Relaxed structures from a DFT study of these cases:
- the reaction C2H3O2* + H2 → AcOH + H* at a full inhibitor layer of acetic acid (bound by AcOH + NH2* → C2H3O2* + NH3; 4.3 per nm²) on amorphous Si3N4 with 4.3 NH2 and 4.3 NH per nm²
- H2 adsorbed on a full inhibitor layer of acetic acid (bound by AcOH + NH2* → C2H3O2* + NH3; 4.3 per nm²) on amorphous Si3N4 with 4.3 NH2 and 4.3 NH per nm²

They can include metastable forms and reference structures, such as a clean host or a free molecule. Learned potentials proposed many of the starting structures, and made any amorphous part.

A slab (C10H33N41O10Si31), relaxed in r2SCAN+rVV10 with the first 39 atoms held:
125
Lattice="10.7284 0 0 0.5929 10.8538 0 0 0 27.5" pbc="T T F"
H 2.188 4.547 6
H 5.754 2.33 6.18
H 10.494 4.261 6.169
H 3.997 7.335 6.398
H 6.981 8.052 6.417
H 3.483 2.948 6.589
H 6.258 10.457 6.727
H 5.228 4.859 6.786
Si 1.007 4.577 6.898
H 1.956 8.568 7.009
H 10.335 1.802 7.178
N 3.734 6.919 7.282
Si 5.192 1.868 7.478
N 3.711 2.662 7.536
N 8.811 6.255 7.483
H 2.967 10.382 7.474
N 5.474 0.144 7.553
H 8.732 0.884 7.605
H 11.187 8.916 7.608
N 0.959 6.191 7.706
Si 7.428 7.49 7.714
N 8.138 0.096 7.828
Si 4.791 5.75 7.882
Si 2.231 7.385 7.867
N 10.335 8.554 8.019
N 1.193 3.546 8.275
Si 10.277 6.88 8.401
N 3.258 10.443 8.433
Si 10.619 2.415 8.501
N 6.178 6.616 8.522
Si 6.697 0.455 8.707
N 6.376 2.136 8.839
Si 2.889 3.427 8.774
Si 9.291 9.658 8.783
Si 8.696 4.95 8.914
N 7.897 8.588 8.904
N 9.094 3.269 8.985
N 3.942 4.813 9.137
N 2.371 7.853 9.543
Si 2.26 0.793 9.617
N 0.537 1.142 9.573
Si 3.485 9.26 9.635
Si 7.493 3.037 9.836
N 9.796 5.962 9.789
N 7.269 4.743 9.878
N 3.081 2.263 9.989
N 4.979 8.63 10.018
Si 6.634 8.918 10.034
Si 6.419 6.199 10.212
N 7.105 10.529 10.345
N 9.642 10.506 10.317
Si 3.932 5.092 10.829
N 3.416 10.559 10.81
Si 10.515 0.26 10.902
Si 1.966 7.068 11.103
N 7.05 7.585 11.081
N 5.011 6.291 11.237
N 2.299 5.336 11.273
Si 10.03 5.747 11.45
N 7.775 2.502 11.473
Si 8.421 10.296 11.517
Si 3.669 2.456 11.602
N 4.659 3.799 11.634
Si 4.704 7.941 11.641
N 0.96 9.686 11.627
N 10.509 4.104 11.817
N 11.112 7.048 11.75
N 3.034 7.995 12.14
N 4.749 1.265 12.162
N 10.466 1.36 12.283
Si 9.418 2.762 12.273
Si 1.439 4.23 12.321
Si 4.382 10.712 12.258
Si 10.65 8.56 12.44
N 8.973 8.833 12.372
Si 6.444 1.72 12.5
N 2.217 2.698 12.546
N 8.705 5.989 12.509
Si 7.94 7.486 12.503
H 4.909 4.104 12.571
N 5.254 9.282 12.602
Si 2.146 9.362 12.847
N 7.303 0.308 12.864
Si 1.281 1.391 13.191
N 2.939 10.843 13.31
H 8.751 5.472 13.38
H 5.77 9.231 13.467
H 7.733 0.199 13.776
O 6.284 2.735 13.826
O 9.079 3.176 13.85
O 1.31 4.933 13.86
O 6.946 7.555 13.854
N 0.879 8.787 13.882
O 3.51 5.24 14.179
C 2.365 5.336 14.573
H 0.975 8.09 14.605
O 0.817 1.738 14.732
C 5.71 2.264 14.972
O 5.35 1.119 15.096
C 9.004 2.573 15.059
C 7.083 6.968 15.059
O 8.606 1.447 15.222
O 8.081 6.372 15.39
H 5.033 6.608 15.396
H 4.793 4.021 15.674
C 1.611 1.784 15.841
H 10.452 3.842 15.938
C 1.993 5.916 15.904
C 5.854 7.137 15.891
H 5.584 8.194 15.945
C 5.578 3.335 16.002
H 0.933 6.158 15.963
O 2.291 2.744 16.088
H 6.503 3.907 16.078
H 2.607 6.794 16.107
H 2.432 10.567 16.105
C 9.44 3.494 16.152
H 8.807 4.382 16.165
C 1.469 0.562 16.684
H 2.221 5.162 16.661
H 0.411 0.376 16.875
H 6.015 6.735 16.887
H 5.301 2.898 16.957
H 9.402 2.981 17.109
H 2.03 0.666 17.609

A slab (C10H35N41O10Si31), relaxed in r2SCAN+rVV10 with the first 39 atoms held:
127
Lattice="10.7284 0 0 0.5929 10.8538 0 0 0 27.5" pbc="T T F"
H 2.188 4.547 6
H 5.754 2.33 6.18
H 10.494 4.261 6.169
H 3.997 7.335 6.398
H 6.981 8.052 6.417
H 3.483 2.948 6.589
H 6.258 10.457 6.727
H 5.228 4.859 6.786
Si 1.007 4.577 6.898
H 1.956 8.568 7.009
H 10.335 1.802 7.178
N 3.734 6.919 7.282
Si 5.192 1.868 7.478
N 3.711 2.662 7.536
N 8.811 6.255 7.483
H 2.967 10.382 7.474
N 5.474 0.144 7.553
H 8.732 0.884 7.605
H 11.187 8.916 7.608
N 0.959 6.191 7.706
Si 7.428 7.49 7.714
N 8.138 0.096 7.828
Si 4.791 5.75 7.882
Si 2.231 7.385 7.867
N 10.335 8.554 8.019
N 1.193 3.546 8.275
Si 10.277 6.88 8.401
N 3.258 10.443 8.433
Si 10.619 2.415 8.501
N 6.178 6.616 8.522
Si 6.697 0.455 8.707
N 6.376 2.136 8.839
Si 2.889 3.427 8.774
Si 9.291 9.658 8.783
Si 8.696 4.95 8.914
N 7.897 8.588 8.904
N 9.094 3.269 8.985
N 3.942 4.813 9.137
N 2.371 7.853 9.543
Si 2.261 0.793 9.617
N 0.538 1.143 9.572
Si 3.484 9.26 9.635
Si 7.493 3.037 9.837
N 9.796 5.962 9.79
N 7.269 4.744 9.879
N 3.081 2.264 9.989
N 4.978 8.629 10.014
Si 6.633 8.919 10.032
Si 6.419 6.2 10.213
N 7.104 10.529 10.343
N 9.642 10.509 10.315
Si 3.931 5.092 10.829
N 3.418 10.559 10.809
Si 10.516 0.26 10.9
Si 1.967 7.067 11.102
N 7.046 7.588 11.083
N 5.011 6.29 11.238
N 2.298 5.335 11.272
N 7.775 2.502 11.475
Si 10.029 5.747 11.452
Si 8.421 10.297 11.514
Si 3.668 2.456 11.603
N 4.658 3.799 11.635
Si 4.706 7.942 11.639
N 0.962 9.685 11.622
N 10.507 4.103 11.818
N 0.385 7.047 11.75
N 3.035 7.996 12.137
N 4.749 1.265 12.162
N 10.467 1.359 12.282
Si 9.418 2.76 12.275
Si 1.437 4.23 12.322
Si 4.382 10.712 12.259
Si 10.651 8.561 12.436
N 8.975 8.834 12.365
Si 6.443 1.72 12.501
N 2.217 2.699 12.546
N 8.708 5.995 12.514
Si 7.941 7.488 12.504
H 4.912 4.104 12.572
N 5.25 9.282 12.605
Si 2.147 9.363 12.843
N 7.297 0.304 12.863
Si 1.281 1.391 13.19
N 2.939 10.843 13.309
H 8.713 5.46 13.377
H 5.802 9.242 13.447
H 7.737 0.206 13.771
O 6.284 2.734 13.827
O 9.082 3.161 13.856
O 1.303 4.932 13.86
O 6.965 7.585 13.862
N 0.879 8.792 13.878
O 3.497 5.28 14.18
C 2.351 5.353 14.573
H 0.974 8.102 14.608
O 0.82 1.735 14.732
C 5.702 2.266 14.971
C 6.967 6.9 15.022
O 5.349 1.12 15.096
C 9.015 2.542 15.056
O 8.618 1.413 15.207
O 7.83 6.107 15.318
H 4.883 6.914 15.317
H 4.805 4.048 15.638
H 9.154 9.359 15.734
C 1.614 1.778 15.841
H 10.448 3.835 15.929
C 1.964 5.913 15.909
H 0.91 6.186 15.946
C 5.777 7.24 15.857
C 5.559 3.341 15.994
H 5.716 8.322 15.991
O 2.288 2.74 16.095
H 6.494 3.893 16.098
H 8.908 8.79 16.147
H 2.471 10.566 16.097
C 9.456 3.445 16.162
H 8.789 4.306 16.22
H 2.597 6.765 16.154
H 2.144 5.131 16.649
C 1.482 0.55 16.676
H 5.834 6.737 16.818
H 0.425 0.341 16.85
H 5.24 2.912 16.939
H 9.463 2.903 17.104
H 2.027 0.658 17.609

A slab (C10H35N41O10Si31), relaxed in r2SCAN+rVV10 with the first 39 atoms held:
127
Lattice="10.7284 0 0 0.5929 10.8538 0 0 0 27.5" pbc="T T F"
H 2.188 4.547 6
H 5.754 2.33 6.18
H 10.494 4.261 6.169
H 3.997 7.335 6.398
H 6.981 8.052 6.417
H 3.483 2.948 6.589
H 6.258 10.457 6.727
H 5.228 4.859 6.786
Si 1.007 4.577 6.898
H 1.956 8.568 7.009
H 10.335 1.802 7.178
N 3.734 6.919 7.282
Si 5.192 1.868 7.478
N 3.711 2.662 7.536
N 8.811 6.255 7.483
H 2.967 10.382 7.474
N 5.474 0.144 7.553
H 8.732 0.884 7.605
H 11.187 8.916 7.608
N 0.959 6.191 7.706
Si 7.428 7.49 7.714
N 8.138 0.096 7.828
Si 4.791 5.75 7.882
Si 2.231 7.385 7.867
N 10.335 8.554 8.019
N 1.193 3.546 8.275
Si 10.277 6.88 8.401
N 3.258 10.443 8.433
Si 10.619 2.415 8.501
N 6.178 6.616 8.522
Si 6.697 0.455 8.707
N 6.376 2.136 8.839
Si 2.889 3.427 8.774
Si 9.291 9.658 8.783
Si 8.696 4.95 8.914
N 7.897 8.588 8.904
N 9.094 3.269 8.985
N 3.942 4.813 9.137
N 2.371 7.853 9.543
Si 2.26 0.794 9.617
N 0.536 1.141 9.573
Si 3.485 9.26 9.636
Si 7.493 3.038 9.835
N 9.797 5.962 9.789
N 7.269 4.743 9.877
N 3.081 2.263 9.989
N 4.979 8.631 10.02
Si 6.635 8.918 10.034
Si 6.419 6.199 10.212
N 7.106 10.529 10.345
N 9.643 10.502 10.317
Si 3.932 5.092 10.829
N 3.416 10.559 10.811
Si 10.514 0.259 10.902
Si 1.966 7.068 11.104
N 7.052 7.584 11.08
N 5.011 6.291 11.237
N 2.299 5.337 11.273
Si 10.031 5.747 11.448
N 7.774 2.502 11.472
Si 8.422 10.294 11.518
Si 3.669 2.455 11.603
N 4.66 3.799 11.633
Si 4.703 7.941 11.642
N 0.959 9.686 11.632
N 10.511 4.104 11.813
N 11.112 7.048 11.75
N 3.034 7.996 12.142
N 4.75 1.264 12.165
N 10.465 1.362 12.281
Si 9.418 2.763 12.271
Si 1.439 4.229 12.32
Si 4.381 10.712 12.259
Si 10.649 8.559 12.444
N 8.971 8.831 12.377
Si 6.447 1.719 12.5
N 2.217 2.698 12.546
N 8.705 5.987 12.506
Si 7.938 7.483 12.503
H 4.914 4.104 12.57
N 5.256 9.283 12.603
N 7.311 0.313 12.862
Si 2.145 9.362 12.851
Si 1.28 1.391 13.191
N 2.939 10.842 13.313
H 8.755 5.465 13.374
H 5.756 9.227 13.477
H 7.712 0.172 13.781
O 6.283 2.735 13.826
O 9.08 3.19 13.844
O 6.928 7.531 13.844
O 1.309 4.929 13.861
N 0.879 8.784 13.886
O 3.509 5.235 14.183
C 2.364 5.328 14.577
H 0.977 8.084 14.606
O 0.805 1.734 14.729
C 5.728 2.255 14.976
O 5.393 1.103 15.104
C 8.999 2.605 15.061
C 7.111 6.989 15.064
O 8.597 1.484 15.24
O 8.15 6.471 15.402
H 5.064 6.583 15.403
H 4.797 4.007 15.675
H 8.364 9.405 15.735
C 1.584 1.768 15.848
H 10.465 3.854 15.937
C 1.99 5.892 15.914
C 5.883 7.109 15.904
H 7.876 9.94 15.905
C 5.583 3.324 16.007
H 0.938 6.169 15.96
H 5.601 8.162 15.984
O 2.303 2.701 16.088
C 9.44 3.54 16.141
H 6.506 3.899 16.089
H 8.833 4.447 16.124
H 2.63 6.742 16.149
H 2.306 10.547 16.15
C 1.376 0.569 16.71
H 2.176 5.112 16.656
H 0.307 0.433 16.887
H 6.057 6.692 16.892
H 5.306 2.884 16.96
H 9.372 3.05 17.109
H 1.926 0.663 17.641

A slab (C10H33N41O10Si31), relaxed in r2SCAN+rVV10 with the first 39 atoms held:
125
Lattice="10.7284 0 0 0.5929 10.8538 0 0 0 27.5" pbc="T T F"
H 2.188 4.547 6
H 5.754 2.33 6.18
H 10.494 4.261 6.169
H 3.997 7.335 6.398
H 6.981 8.052 6.417
H 3.483 2.948 6.589
H 6.258 10.457 6.727
H 5.228 4.859 6.786
Si 1.007 4.577 6.898
H 1.956 8.568 7.009
H 10.335 1.802 7.178
N 3.734 6.919 7.282
Si 5.192 1.868 7.478
N 3.711 2.662 7.536
N 8.811 6.255 7.483
H 2.967 10.382 7.474
N 5.474 0.144 7.553
H 8.732 0.884 7.605
H 11.187 8.916 7.608
N 0.959 6.191 7.706
Si 7.428 7.49 7.714
N 8.138 0.096 7.828
Si 4.791 5.75 7.882
Si 2.231 7.385 7.867
N 10.335 8.554 8.019
N 1.193 3.546 8.275
Si 10.277 6.88 8.401
N 3.258 10.443 8.433
Si 10.619 2.415 8.501
N 6.178 6.616 8.522
Si 6.697 0.455 8.707
N 6.376 2.136 8.839
Si 2.889 3.427 8.774
Si 9.291 9.658 8.783
Si 8.696 4.95 8.914
N 7.897 8.588 8.904
N 9.094 3.269 8.985
N 3.942 4.813 9.137
N 2.371 7.853 9.543
Si 2.26 0.794 9.617
N 0.537 1.142 9.573
Si 3.485 9.26 9.636
Si 7.493 3.038 9.836
N 9.796 5.962 9.789
N 7.269 4.743 9.878
N 3.081 2.263 9.989
N 4.979 8.631 10.018
Si 6.635 8.918 10.034
Si 6.419 6.199 10.212
N 7.106 10.529 10.345
N 9.643 10.504 10.317
Si 3.932 5.092 10.829
N 3.416 10.559 10.81
Si 10.515 0.26 10.902
Si 1.967 7.068 11.103
N 7.05 7.585 11.081
N 5.011 6.291 11.237
N 2.299 5.336 11.273
Si 10.03 5.748 11.449
N 7.775 2.502 11.473
Si 8.422 10.295 11.517
Si 3.669 2.456 11.602
N 4.659 3.799 11.634
Si 4.704 7.941 11.641
N 0.96 9.686 11.629
N 10.51 4.105 11.817
N 11.112 7.048 11.75
N 3.034 7.996 12.14
N 4.75 1.264 12.162
N 10.466 1.361 12.281
Si 9.418 2.762 12.272
Si 1.44 4.23 12.322
Si 4.382 10.712 12.258
Si 10.65 8.56 12.442
N 8.973 8.833 12.373
Si 6.445 1.719 12.5
N 2.217 2.698 12.546
N 8.704 5.989 12.508
Si 7.94 7.485 12.504
H 4.909 4.105 12.572
N 5.255 9.283 12.602
Si 2.146 9.362 12.848
N 7.305 0.309 12.864
Si 1.281 1.391 13.19
N 2.939 10.843 13.311
H 8.754 5.469 13.377
H 5.762 9.228 13.471
H 7.731 0.194 13.776
O 6.282 2.731 13.829
O 9.079 3.18 13.848
O 1.312 4.931 13.862
O 6.94 7.549 13.851
N 0.88 8.786 13.883
O 3.512 5.243 14.177
C 2.368 5.332 14.575
H 0.977 8.087 14.605
O 0.812 1.738 14.731
C 5.707 2.254 14.972
O 5.357 1.107 15.094
C 8.997 2.583 15.059
C 7.111 7.002 15.07
O 8.605 1.456 15.226
O 8.133 6.451 15.405
H 5.056 6.655 15.417
H 4.817 4.035 15.653
C 1.597 1.765 15.846
C 1.998 5.897 15.912
C 5.889 7.161 15.914
C 5.567 3.323 16.004
H 10.453 3.823 15.96
H 0.941 6.151 15.971
H 5.633 8.22 15.993
O 2.292 2.712 16.103
C 9.424 3.513 16.148
H 6.507 3.864 16.117
H 8.821 4.422 16.126
H 2.622 6.764 16.131
H 2.386 10.545 16.106
C 1.426 0.543 16.683
H 2.213 5.129 16.659
H 0.362 0.369 16.853
H 5.246 2.888 16.945
H 6.054 6.74 16.902
H 9.343 3.02 17.114
H 1.971 0.636 17.617

A slab (C8H31N41O8Si31), relaxed in r2SCAN+rVV10 with the first 39 atoms held:
119
Lattice="10.7284 0 0 0.5929 10.8538 0 0 0 27.5" pbc="T T F"
H 2.188 4.547 6
H 5.754 2.33 6.18
H 10.494 4.261 6.169
H 3.997 7.335 6.398
H 6.981 8.052 6.417
H 3.483 2.948 6.589
H 6.258 10.457 6.727
H 5.228 4.859 6.786
Si 1.007 4.577 6.898
H 1.956 8.568 7.009
H 10.335 1.802 7.178
N 3.734 6.919 7.282
Si 5.192 1.868 7.478
N 3.711 2.662 7.536
N 8.811 6.255 7.483
H 2.967 10.382 7.474
N 5.474 0.144 7.553
H 8.732 0.884 7.605
H 11.187 8.916 7.608
N 0.959 6.191 7.706
Si 7.428 7.49 7.714
N 8.138 0.096 7.828
Si 4.791 5.75 7.882
Si 2.231 7.385 7.867
N 10.335 8.554 8.019
N 1.193 3.546 8.275
Si 10.277 6.88 8.401
N 3.258 10.443 8.433
Si 10.619 2.415 8.501
N 6.178 6.616 8.522
Si 6.697 0.455 8.707
N 6.376 2.136 8.839
Si 2.889 3.427 8.774
Si 9.291 9.658 8.783
Si 8.696 4.95 8.914
N 7.897 8.588 8.904
N 9.094 3.269 8.985
N 3.942 4.813 9.137
N 2.371 7.853 9.543
Si 2.261 0.794 9.618
N 0.538 1.138 9.566
Si 3.485 9.262 9.637
Si 7.493 3.038 9.834
N 9.795 5.963 9.788
N 7.269 4.743 9.878
N 3.079 2.266 9.995
N 4.978 8.629 10.018
Si 6.634 8.919 10.034
Si 6.419 6.2 10.213
N 7.104 10.53 10.345
N 9.644 10.501 10.313
Si 3.933 5.092 10.829
N 3.421 10.562 10.811
Si 10.519 0.254 10.896
Si 1.967 7.072 11.105
N 7.049 7.585 11.082
N 5.011 6.291 11.241
N 2.302 5.339 11.278
Si 10.03 5.747 11.447
N 7.778 2.499 11.469
Si 8.423 10.294 11.514
Si 3.664 2.457 11.612
N 4.66 3.797 11.632
Si 4.701 7.943 11.642
N 0.964 9.678 11.619
N 10.511 4.103 11.804
N 0.384 7.044 11.752
N 3.033 7.997 12.145
N 4.746 1.269 12.184
N 10.464 1.354 12.263
Si 9.427 2.752 12.256
Si 1.437 4.227 12.311
Si 4.373 10.714 12.269
Si 10.65 8.559 12.435
N 8.973 8.832 12.367
Si 6.448 1.717 12.494
N 8.705 5.987 12.507
Si 7.942 7.484 12.501
N 2.217 2.705 12.559
H 4.928 4.104 12.564
N 5.253 9.284 12.604
N 7.3 0.303 12.862
Si 2.141 9.368 12.854
Si 1.267 1.4 13.234
N 2.932 10.843 13.319
H 8.745 5.469 13.378
H 5.77 9.231 13.467
H 7.749 0.202 13.766
O 6.33 2.757 13.807
O 9.134 3.166 13.85
O 1.295 4.924 13.862
O 6.961 7.56 13.862
N 0.867 8.796 13.878
O 3.491 5.225 14.223
H 0.846 1.759 14.6
C 2.337 5.32 14.591
H 0.948 8.14 14.638
C 5.808 2.321 14.986
C 9.093 2.516 15.034
C 7.073 6.945 15.055
O 5.45 1.184 15.163
O 8.733 1.374 15.163
O 8.033 6.282 15.37
H 5.007 6.711 15.403
H 4.966 4.133 15.659
C 1.94 5.866 15.933
C 5.863 7.176 15.901
C 5.731 3.425 15.99
H 10.62 3.581 16.018
H 6.673 3.973 16.03
H 0.88 6.108 15.979
H 5.661 8.246 15.978
H 9.055 4.364 16.111
C 9.552 3.395 16.154
H 2.551 6.736 16.172
H 2.153 5.104 16.687
H 6.005 6.744 16.888
H 5.473 3.022 16.966
H 9.382 2.902 17.107
